Relaxed structures: P63/mmc MoTe2(0001) on R-3m GaGeTe(0001)

4 cells of MoTe2(0001) on 3 of GaGeTe(0001), with [2-1-10] along [10-10]; the film is strained by −1.0% and −1.0% in the plane and +0.9% along its normal. The learned potential PET-MAD placed the film on the substrate, for up to three pairs of terminations. DFT then relaxed up to 6 Å on each side of the interface, with the rest of the substrate held and the rest of the film rigid, and the same atoms of each slab alone.

The interface (12 Ga, 12 Ge, 16 Mo and 44 Te atoms), relaxed in r2SCAN+rVV10:
84
Lattice="0 7.0215 0 -6.0808 -3.5107 0 0 0 64" pbc="T T F"
Te -4.046 0.002 7.677
Te -6.073 3.513 7.677
Te -2.019 3.513 7.677
Ga -6.074 1.173 8.934
Ga -2.021 1.173 8.934
Ga -4.047 4.684 8.934
Ge -6.08 1.17 11.357
Ge -2.026 1.17 11.357
Ge -4.053 4.681 11.357
Ge -2.027 -1.17 12.169
Ge -4.054 2.341 12.169
Ge 0 2.341 12.169
Ga -2.027 -1.17 14.593
Ga -4.054 2.341 14.593
Ga 0 2.341 14.593
Te -4.054 0 15.853
Te 0 0 15.853
Te -2.027 3.511 15.853
Te -2.027 -1.17 19.419
Te -4.054 2.341 19.419
Te 0 2.341 19.419
Ga -4.054 0 20.679
Ga 0 0 20.679
Ga -2.027 3.511 20.679
Ge -4.054 0 23.103
Ge 0 0 23.103
Ge -2.027 3.511 23.103
Ge -4.054 -2.34 23.897
Ge -6.079 1.171 23.895
Ge -2.026 1.168 23.892
Ga -4.057 -2.336 26.319
Ga -2.03 1.166 26.312
Ga 0 4.683 26.317
Te -4.048 2.345 27.57
Te -0.013 2.343 27.57
Te -2.026 5.846 27.576
Te -2.046 3.633 31.337
Te -5.07 -1.639 31.357
Te -2.046 0.142 31.352
Te -5.104 1.872 31.356
Mo -4.072 0.125 33.157
Mo -1.024 1.887 33.153
Mo -4.068 3.623 33.154
Mo -1.046 5.392 33.153
Te -5.079 -1.636 34.96
Te -2.045 0.133 34.96
Te -5.095 1.877 34.96
Te -2.046 3.634 34.962
Te -4.073 0.123 38.463
Te -1.032 1.878 38.463
Te -4.073 3.634 38.463
Te -1.032 5.389 38.463
Mo -5.085 -1.633 40.271
Mo -2.044 0.122 40.271
Mo -5.085 1.877 40.271
Mo -2.044 3.633 40.271
Te -4.073 0.121 42.079
Te -1.032 1.876 42.079
Te -4.073 3.632 42.079
Te -1.032 5.387 42.079
Te -5.086 -1.635 45.65
Te -2.045 0.121 45.65
Te -5.086 1.876 45.65
Te -2.045 3.631 45.65
Mo -4.074 0.121 47.457
Mo -1.034 1.876 47.457
Mo -4.074 3.632 47.457
Mo -1.034 5.387 47.457
Te -5.085 -1.635 49.264
Te -2.045 0.12 49.264
Te -5.085 1.876 49.264
Te -2.045 3.631 49.264
Te -4.073 0.125 52.753
Te -1.032 1.881 52.753
Te -4.073 3.636 52.753
Te -1.032 5.391 52.753
Mo -5.086 -1.63 54.559
Mo -2.045 0.126 54.559
Mo -5.086 1.881 54.559
Mo -2.045 3.636 54.559
Te -4.071 0.124 56.36
Te -1.031 1.879 56.36
Te -4.071 3.634 56.36
Te -1.031 5.39 56.36

The strained slab of P63/mmc MoTe2(0001) alone (16 Mo and 32 Te atoms), relaxed in r2SCAN+rVV10:
48
Lattice="0 7.0215 0 -6.0808 -3.5107 0 0 0 38.4" pbc="T T F"
Te -5.087 -1.627 6.701
Te -2.047 0.127 6.7
Te -5.087 1.883 6.701
Te -2.047 3.638 6.701
Mo -4.077 0.128 8.501
Mo -1.036 1.883 8.501
Mo -4.077 3.638 8.501
Mo -1.037 5.394 8.501
Te -5.088 -1.628 10.307
Te -2.048 0.128 10.307
Te -5.088 1.883 10.307
Te -2.047 3.639 10.307
Te -4.079 0.135 13.803
Te -1.038 1.89 13.803
Te -4.079 3.645 13.803
Te -1.038 5.401 13.803
Mo -5.091 -1.622 15.61
Mo -2.05 0.134 15.61
Mo -5.091 1.889 15.61
Mo -2.05 3.644 15.61
Te -4.079 0.133 17.419
Te -1.038 1.888 17.419
Te -4.079 3.644 17.419
Te -1.038 5.399 17.419
Te -5.092 -1.623 20.99
Te -2.051 0.132 20.99
Te -5.092 1.888 20.99
Te -2.051 3.643 20.99
Mo -4.08 0.132 22.797
Mo -1.04 1.888 22.797
Mo -4.08 3.643 22.797
Mo -1.04 5.399 22.797
Te -5.091 -1.623 24.604
Te -2.051 0.132 24.604
Te -5.091 1.887 24.604
Te -2.051 3.643 24.604
Te -4.079 0.137 28.092
Te -1.038 1.892 28.092
Te -4.079 3.648 28.092
Te -1.038 5.403 28.092
Mo -5.092 -1.618 29.898
Mo -2.051 0.137 29.898
Mo -5.092 1.893 29.898
Mo -2.051 3.648 29.898
Te -4.077 0.135 31.7
Te -1.037 1.891 31.7
Te -4.077 3.646 31.7
Te -1.037 5.401 31.7
